Relaxed structures: I-42m Cu2ZnSiTe4(103) on C2/m Al2O3(100)

1 cell of Cu2ZnSiTe4(103) on 4 of Al2O3(100), with [010] along [010]; the film is strained by +4.7% and −2.5% in the plane and +0.0% along its normal. The learned potential PET-MAD placed the film on the substrate, for up to three pairs of terminations. DFT then relaxed up to 6 Å on each side of the interface, with the rest of the substrate held and the rest of the film rigid, and the same atoms of each slab alone.

The interface (64 Al, 14 Cu, 96 O, 7 Si, 28 Te and 7 Zn atoms), relaxed in r2SCAN+rVV10:
216
Lattice="-5.8057 0 0 -2.9028 -11.2194 0 0 0 60.48" pbc="T T F"
O -7.257 -10.081 7.378
O -4.354 -10.081 7.378
O -7.258 -6.909 7.403
O -4.355 -6.909 7.403
O -4.354 -4.471 7.378
O -1.451 -4.471 7.378
O -4.355 -1.299 7.403
O -1.452 -1.299 7.403
Al -5.805 -5.686 7.636
Al -2.902 -5.686 7.636
Al -5.805 -0.076 7.636
Al -2.902 -0.076 7.636
Al -7.256 -8.501 8.216
Al -4.354 -8.501 8.216
Al -4.353 -2.891 8.216
Al -1.451 -2.891 8.216
O -5.805 -8.517 9.231
O -2.902 -8.517 9.231
O -5.805 -2.907 9.231
O -2.902 -2.907 9.231
O -5.805 -5.661 9.455
O -2.902 -5.661 9.455
O -5.805 -0.051 9.455
O -2.902 -0.051 9.455
Al -7.256 -5.697 10.422
Al -4.354 -5.697 10.422
Al -4.354 -0.087 10.422
Al -1.451 -0.087 10.422
Al -5.805 -8.421 11.113
Al -2.902 -8.421 11.113
Al -5.805 -2.812 11.113
Al -2.902 -2.812 11.113
O -7.256 -7.254 11.206
O -4.354 -7.254 11.206
O -4.354 -1.645 11.206
O -1.451 -1.645 11.206
O -7.256 -9.765 11.311
O -4.353 -9.765 11.311
O -4.353 -4.156 11.311
O -1.451 -4.156 11.311
O -5.806 -8.584 13.059
O -2.903 -8.584 13.059
O -5.806 -2.974 13.059
O -2.903 -2.974 13.059
O -5.806 -11.114 13.187
O -2.903 -11.114 13.187
Al -7.257 -9.935 13.229
Al -4.354 -9.935 13.229
O -5.806 -5.504 13.187
O -2.903 -5.504 13.187
Al -4.354 -4.326 13.229
Al -1.451 -4.326 13.229
Al -5.806 -7.057 13.997
Al -2.903 -7.057 13.997
Al -5.806 -1.448 13.997
Al -2.903 -1.448 13.997
O -7.257 -7.107 14.979
O -4.354 -7.107 14.979
O -4.354 -1.497 14.979
O -1.451 -1.497 14.979
O -7.257 -9.813 15.088
O -4.354 -9.813 15.088
O -4.354 -4.204 15.088
O -1.451 -4.204 15.088
Al -5.806 -9.863 16.07
Al -2.903 -9.863 16.07
Al -5.806 -4.253 16.07
Al -2.903 -4.253 16.07
Al -7.257 -6.985 16.838
Al -4.354 -6.985 16.838
Al -4.354 -1.375 16.838
Al -1.451 -1.375 16.838
O -5.806 -5.807 16.879
O -2.903 -5.807 16.879
O -5.806 -0.197 16.879
O -2.903 -0.197 16.879
O -5.806 -8.336 17.008
O -2.903 -8.336 17.008
O -5.806 -2.727 17.008
O -2.903 -2.727 17.008
O -7.257 -7.159 18.761
O -4.354 -7.159 18.761
O -4.354 -1.549 18.761
O -1.451 -1.549 18.761
O -7.257 -9.688 18.889
O -4.354 -9.688 18.889
Al -5.806 -8.51 18.931
Al -2.903 -8.51 18.931
O -4.354 -4.079 18.889
O -1.451 -4.079 18.889
Al -5.806 -2.901 18.931
Al -2.903 -2.901 18.931
Al -7.257 -5.632 19.699
Al -4.354 -5.632 19.699
Al -4.354 -0.022 19.699
Al -1.451 -0.022 19.699
O -5.806 -5.681 20.681
O -2.903 -5.681 20.681
O -5.806 -0.072 20.681
O -2.903 -0.072 20.681
O -5.806 -8.388 20.79
O -2.903 -8.388 20.79
O -5.806 -2.779 20.79
O -2.903 -2.779 20.79
Al -7.257 -8.438 21.771
Al -4.354 -8.438 21.771
Al -4.354 -2.828 21.771
Al -1.451 -2.828 21.771
Al -5.806 -11.169 22.539
Al -2.903 -11.169 22.539
Al -5.806 -5.559 22.539
Al -2.903 -5.559 22.539
O -7.257 -9.991 22.581
O -4.354 -9.991 22.581
O -4.354 -4.381 22.581
O -1.451 -4.381 22.581
O -7.257 -6.911 22.709
O -4.354 -6.911 22.709
O -4.354 -1.302 22.709
O -1.451 -1.302 22.709
O -5.8 -5.736 24.469
O -2.904 -5.737 24.463
O -5.802 -0.12 24.464
O -2.905 -0.117 24.463
O -5.805 -8.244 24.601
O -2.897 -8.245 24.596
O -5.802 -2.643 24.578
O -2.905 -2.639 24.569
Al -4.354 -1.464 24.645
Al -1.451 -1.467 24.641
Al -7.254 -7.077 24.664
Al -4.35 -7.08 24.664
Al -2.91 -4.194 25.35
Al -5.811 -9.805 25.386
Al -2.892 -9.805 25.382
Al -5.797 -4.197 25.367
O -4.35 -9.829 26.335
O -1.46 -4.258 26.312
O -4.344 -4.249 26.347
O -7.256 -9.834 26.368
O -4.352 -1.368 26.515
O -1.456 -1.363 26.499
O -7.255 -6.97 26.558
O -4.341 -6.965 26.56
Al -5.813 -1.361 27.504
Al -2.898 -1.38 27.511
Al -5.799 -7.003 27.566
Al -2.894 -7.028 27.568
Al -1.425 -4.176 28.111
Al -7.254 -9.827 28.231
Al -4.353 -9.818 28.157
Al -4.385 -4.168 28.178
O -5.834 -2.954 28.277
O -2.885 -2.984 28.303
O -5.785 -11.05 28.369
O -2.919 -11.041 28.37
O -5.792 -8.585 28.379
O -2.908 -8.587 28.401
O -5.807 -5.412 28.393
O -2.876 -5.455 28.498
Cu -2.653 -5.321 30.577
Te -4.204 -3.386 31.086
Te -7.108 -10.213 31.422
Zn -3.047 -1.178 31.968
Te -6.938 -6.152 32.359
Cu -5.865 -8.421 32.577
Si -5.624 -4.002 33.04
Te -1.039 -1.775 33.537
Cu -8.255 -10.842 33.616
Te -4.026 -8.845 34.192
Zn -2.62 -6.597 34.573
Te -4.087 -4.377 35.049
Cu -2.655 -2.259 35.453
Te -4.009 -0.085 35.755
Si -5.514 -9.206 36.25
Te -6.894 -7.072 36.728
Cu -5.535 -4.9 37.057
Te -1.177 -2.811 37.458
Zn -5.524 -0.586 37.888
Te -4.069 -9.569 38.322
Cu -2.629 -7.477 38.719
Te -3.995 -5.308 39.047
Si -2.611 -3.18 39.539
Te -3.991 -1.047 40.017
Cu -5.535 -10.094 40.346
Te -6.983 -8.005 40.747
Zn -5.524 -5.779 41.177
Te -1.166 -3.544 41.612
Cu -5.532 -1.452 42.008
Te -3.995 -10.502 42.336
Si -2.611 -8.374 42.828
Te -3.991 -6.241 43.306
Cu -2.632 -4.068 43.635
Te -4.08 -1.98 44.036
Zn -5.524 -10.973 44.466
Te -6.972 -8.738 44.901
Cu -5.532 -6.646 45.298
Te -6.898 -4.476 45.625
Si -5.514 -2.349 46.117
Te -1.088 -0.215 46.595
Cu -2.632 -9.262 46.924
Te -4.08 -7.174 47.326
Zn -2.621 -4.948 47.755
Te -4.056 -2.721 48.181
Cu -2.639 -0.611 48.581
Te -6.931 -9.678 48.93
Si -5.514 -7.575 49.422
Te -6.833 -5.396 49.836
Cu -5.356 -3.275 50.344
Te -1.151 -1.219 50.582
Zn -2.715 -10.045 51.073
Cu -3.038 -5.747 51.282
Te -4.274 -7.941 51.582
Si -3.148 -1.553 52.021
Te -4.047 -3.78 52.504
Te -7.014 -10.839 53.107

The strained slab of I-42m Cu2ZnSiTe4(103) alone (14 Cu, 7 Si, 28 Te and 7 Zn atoms), relaxed in r2SCAN+rVV10:
56
Lattice="-5.8057 0 0 -2.9028 -11.2194 0 0 0 35.84" pbc="T T F"
Te -4.423 -3.35 6.788
Te -7.213 -10.295 7.237
Cu -2.742 -4.968 7.393
Zn -3.187 -1.248 7.899
Te -6.783 -6.219 8.457
Cu -5.919 -8.715 8.58
Si -5.616 -3.94 8.949
Te -1.093 -1.751 9.448
Cu -8.191 -10.857 9.524
Te -4.004 -8.844 10.151
Zn -2.626 -6.564 10.557
Te -4.078 -4.309 10.978
Cu -2.638 -2.219 11.416
Te -4.006 -0.059 11.711
Si -5.498 -9.18 12.206
Te -6.878 -7.046 12.684
Cu -5.519 -4.874 13.013
Te -1.161 -2.786 13.414
Zn -5.509 -0.56 13.844
Te -4.054 -9.543 14.279
Cu -2.614 -7.451 14.675
Te -3.98 -5.282 15.003
Si -2.596 -3.154 15.495
Te -3.975 -1.021 15.973
Cu -5.519 -10.068 16.302
Te -6.967 -7.979 16.703
Zn -5.509 -5.754 17.133
Te -1.151 -3.518 17.568
Cu -5.517 -1.426 17.965
Te -3.98 -10.476 18.292
Si -2.596 -8.348 18.785
Te -3.975 -6.215 19.262
Cu -2.617 -4.042 19.591
Te -4.064 -1.954 19.993
Zn -5.509 -10.947 20.422
Te -6.956 -8.712 20.857
Cu -5.517 -6.62 21.254
Te -6.883 -4.45 21.582
Si -5.498 -2.323 22.074
Te -1.072 -0.189 22.552
Cu -2.617 -9.236 22.881
Te -4.064 -7.148 23.282
Zn -2.606 -4.922 23.712
Te -4.041 -2.696 24.138
Cu -2.623 -0.586 24.537
Te -6.915 -9.652 24.887
Si -5.498 -7.549 25.378
Te -6.818 -5.37 25.793
Cu -5.34 -3.249 26.3
Te -1.135 -1.193 26.538
Zn -2.699 -10.019 27.029
Cu -3.023 -5.722 27.238
Te -4.259 -7.916 27.538
Si -3.132 -1.527 27.977
Te -4.031 -3.754 28.461
Te -6.998 -10.813 29.063

The interface (64 Al, 14 Cu, 96 O, 7 Si, 28 Te and 7 Zn atoms), relaxed in r2SCAN+rVV10:
216
Lattice="-5.8057 0 0 -2.9028 -11.2194 0 0 0 60.48" pbc="T T F"
O -7.257 -10.081 7.266
O -4.354 -10.081 7.266
O -7.258 -6.909 7.291
O -4.355 -6.909 7.291
O -4.354 -4.471 7.266
O -1.451 -4.471 7.266
O -4.355 -1.299 7.291
O -1.452 -1.299 7.291
Al -5.805 -5.686 7.524
Al -2.902 -5.686 7.524
Al -5.805 -0.076 7.524
Al -2.902 -0.076 7.524
Al -7.256 -8.501 8.104
Al -4.354 -8.501 8.104
Al -4.353 -2.891 8.104
Al -1.451 -2.891 8.104
O -5.805 -8.517 9.119
O -2.902 -8.517 9.119
O -5.805 -2.907 9.119
O -2.902 -2.907 9.119
O -5.805 -5.661 9.343
O -2.902 -5.661 9.343
O -5.805 -0.051 9.343
O -2.902 -0.051 9.343
Al -7.256 -5.697 10.31
Al -4.354 -5.697 10.31
Al -4.354 -0.087 10.31
Al -1.451 -0.087 10.31
Al -5.805 -8.421 11.001
Al -2.902 -8.421 11.001
Al -5.805 -2.812 11.001
Al -2.902 -2.812 11.001
O -7.256 -7.254 11.094
O -4.354 -7.254 11.094
O -4.354 -1.645 11.094
O -1.451 -1.645 11.094
O -7.256 -9.765 11.199
O -4.353 -9.765 11.199
O -4.353 -4.156 11.199
O -1.451 -4.156 11.199
O -5.806 -8.584 12.947
O -2.903 -8.584 12.947
O -5.806 -2.974 12.947
O -2.903 -2.974 12.947
O -5.806 -11.114 13.075
O -2.903 -11.114 13.075
Al -7.257 -9.935 13.117
Al -4.354 -9.935 13.117
O -5.806 -5.504 13.075
O -2.903 -5.504 13.075
Al -4.354 -4.326 13.117
Al -1.451 -4.326 13.117
Al -5.806 -7.057 13.885
Al -2.903 -7.057 13.885
Al -5.806 -1.448 13.885
Al -2.903 -1.448 13.885
O -7.257 -7.107 14.867
O -4.354 -7.107 14.867
O -4.354 -1.497 14.867
O -1.451 -1.497 14.867
O -7.257 -9.813 14.976
O -4.354 -9.813 14.976
O -4.354 -4.204 14.976
O -1.451 -4.204 14.976
Al -5.806 -9.863 15.958
Al -2.903 -9.863 15.958
Al -5.806 -4.253 15.958
Al -2.903 -4.253 15.958
Al -7.257 -6.985 16.726
Al -4.354 -6.985 16.726
Al -4.354 -1.375 16.726
Al -1.451 -1.375 16.726
O -5.806 -5.807 16.767
O -2.903 -5.807 16.767
O -5.806 -0.197 16.767
O -2.903 -0.197 16.767
O -5.806 -8.336 16.895
O -2.903 -8.336 16.895
O -5.806 -2.727 16.895
O -2.903 -2.727 16.895
O -7.257 -7.159 18.649
O -4.354 -7.159 18.649
O -4.354 -1.549 18.649
O -1.451 -1.549 18.649
O -7.257 -9.688 18.777
O -4.354 -9.688 18.777
Al -5.806 -8.51 18.819
Al -2.903 -8.51 18.819
O -4.354 -4.079 18.777
O -1.451 -4.079 18.777
Al -5.806 -2.901 18.819
Al -2.903 -2.901 18.819
Al -7.257 -5.632 19.587
Al -4.354 -5.632 19.587
Al -4.354 -0.022 19.587
Al -1.451 -0.022 19.587
O -5.806 -5.681 20.569
O -2.903 -5.681 20.569
O -5.806 -0.072 20.569
O -2.903 -0.072 20.569
O -5.806 -8.388 20.678
O -2.903 -8.388 20.678
O -5.806 -2.779 20.678
O -2.903 -2.779 20.678
Al -7.257 -8.438 21.659
Al -4.354 -8.438 21.659
Al -4.354 -2.828 21.659
Al -1.451 -2.828 21.659
Al -5.806 -11.169 22.427
Al -2.903 -11.169 22.427
Al -5.806 -5.559 22.427
Al -2.903 -5.559 22.427
O -7.257 -9.991 22.469
O -4.354 -9.991 22.469
O -4.354 -4.381 22.469
O -1.451 -4.381 22.469
O -7.257 -6.911 22.597
O -4.354 -6.911 22.597
O -4.354 -1.302 22.597
O -1.451 -1.302 22.597
O -5.806 -5.732 24.352
O -2.904 -5.733 24.351
O -5.809 -0.121 24.357
O -2.901 -0.121 24.357
O -5.805 -8.245 24.474
O -2.906 -8.245 24.474
Al -7.258 -7.079 24.543
Al -4.356 -7.077 24.544
O -5.807 -2.632 24.464
O -2.904 -2.632 24.463
Al -4.355 -1.463 24.542
Al -1.453 -1.463 24.543
Al -5.808 -4.19 25.239
Al -2.904 -4.19 25.237
Al -5.802 -9.802 25.259
Al -2.912 -9.802 25.26
O -7.259 -9.838 26.214
O -4.357 -9.835 26.239
O -4.355 -4.222 26.208
O -1.454 -4.221 26.21
O -7.26 -6.967 26.423
O -4.357 -6.97 26.428
O -4.355 -1.379 26.425
O -1.455 -1.376 26.429
Al -5.81 -6.993 27.435
Al -2.903 -6.994 27.433
Al -5.807 -1.384 27.435
Al -2.907 -1.384 27.439
Al -7.259 -9.806 28.028
Al -4.359 -4.192 28.018
Al -1.452 -4.194 28.024
Al -4.364 -9.799 28.081
O -5.822 -8.574 28.248
O -5.821 -11.036 28.284
O -2.896 -11.031 28.268
O -2.894 -8.572 28.256
O -5.81 -5.412 28.275
O -2.905 -5.414 28.279
O -5.808 -2.969 28.262
O -2.906 -2.971 28.268
Te -4.108 -10.112 31.178
Te -4.073 -5.876 31.408
Si -3.407 -8.053 32.297
Te -4.312 -1.848 32.425
Cu -2.99 -3.993 32.676
Zn -5.754 -10.962 33.016
Te -7.043 -8.497 33.458
Cu -5.216 -6.602 33.593
Te -6.828 -4.463 34.135
Si -5.54 -2.254 34.6
Te -1.165 -0.154 35.115
Cu -2.668 -9.227 35.451
Te -4.079 -7.111 35.866
Zn -2.611 -4.866 36.245
Te -4.113 -2.674 36.704
Cu -2.673 -0.582 37.1
Te -6.942 -9.632 37.428
Si -5.558 -7.505 37.92
Te -6.938 -5.371 38.398
Cu -5.579 -3.199 38.727
Te -1.221 -1.11 39.128
Zn -2.665 -10.104 39.558
Te -4.113 -7.868 39.993
Cu -2.673 -5.776 40.39
Te -4.04 -3.606 40.717
Si -2.655 -1.479 41.209
Te -6.938 -10.565 41.687
Cu -5.579 -8.393 42.016
Te -7.027 -6.304 42.418
Zn -5.568 -4.078 42.847
Te -1.21 -1.843 43.282
Cu -8.479 -10.97 43.679
Te -4.04 -8.8 44.006
Si -2.655 -6.673 44.499
Te -4.035 -4.539 44.977
Cu -2.676 -2.367 45.306
Te -4.124 -0.279 45.707
Zn -5.568 -9.272 46.137
Te -7.016 -7.036 46.571
Cu -5.576 -4.944 46.968
Te -1.137 -2.775 47.296
Si -5.558 -0.647 47.788
Te -4.06 -9.767 48.259
Cu -2.694 -7.606 48.579
Te -4.136 -5.506 49.014
Zn -2.687 -3.262 49.428
Te -4.053 -0.979 49.824
Cu -5.325 -10.17 50.463
Te -6.975 -8.06 50.568
Si -5.678 -5.873 51.045
Cu -5.986 -1.054 51.398
Te -1.021 -3.594 51.501
Zn -3.289 -8.565 52.116
Cu -2.821 -4.833 52.534
Te -4.406 -10.743 52.774
Te -4.495 -6.441 53.206

The strained slab of I-42m Cu2ZnSiTe4(103) alone (14 Cu, 7 Si, 28 Te and 7 Zn atoms), relaxed in r2SCAN+rVV10:
56
Lattice="-5.8057 0 0 -2.9028 -11.2194 0 0 0 35.84" pbc="T T F"
Te -4.272 -9.996 6.795
Te -4.098 -5.848 7.303
Si -3.352 -8.084 7.972
Te -4.322 -1.785 8.287
Cu -3.036 -3.946 8.55
Zn -5.685 -10.916 8.813
Te -7.077 -8.489 9.286
Cu -5.343 -6.526 9.448
Te -6.867 -4.39 9.991
Si -5.563 -2.196 10.447
Te -1.179 -0.09 10.945
Cu -2.703 -9.159 11.295
Te -4.128 -7.052 11.678
Zn -2.651 -4.825 12.089
Te -4.133 -2.615 12.537
Cu -2.694 -0.523 12.934
Te -6.963 -9.573 13.261
Si -5.578 -7.446 13.754
Te -6.958 -5.312 14.232
Cu -5.599 -3.14 14.56
Te -1.241 -1.051 14.962
Zn -2.686 -10.045 15.392
Te -4.133 -7.809 15.826
Cu -2.694 -5.717 16.223
Te -4.06 -3.548 16.551
Si -2.675 -1.42 17.043
Te -6.958 -10.506 17.521
Cu -5.599 -8.334 17.85
Te -7.047 -6.245 18.251
Zn -5.588 -4.019 18.681
Te -1.23 -1.784 19.116
Cu -8.499 -10.911 19.512
Te -4.06 -8.742 19.84
Si -2.675 -6.614 20.332
Te -4.055 -4.481 20.81
Cu -2.696 -2.308 21.139
Te -4.144 -0.22 21.54
Zn -5.589 -9.213 21.97
Te -7.036 -6.978 22.405
Cu -5.596 -4.886 22.802
Te -1.157 -2.716 23.129
Si -5.578 -0.589 23.621
Te -4.08 -9.708 24.092
Cu -2.714 -7.547 24.413
Te -4.157 -5.447 24.847
Zn -2.707 -3.203 25.261
Te -4.074 -0.92 25.658
Cu -5.346 -10.112 26.296
Te -6.995 -8.001 26.401
Si -5.699 -5.814 26.878
Cu -6.006 -0.995 27.231
Te -1.041 -3.535 27.334
Zn -3.309 -8.506 27.949
Cu -2.841 -4.774 28.367
Te -4.426 -10.685 28.607
Te -4.516 -6.383 29.039
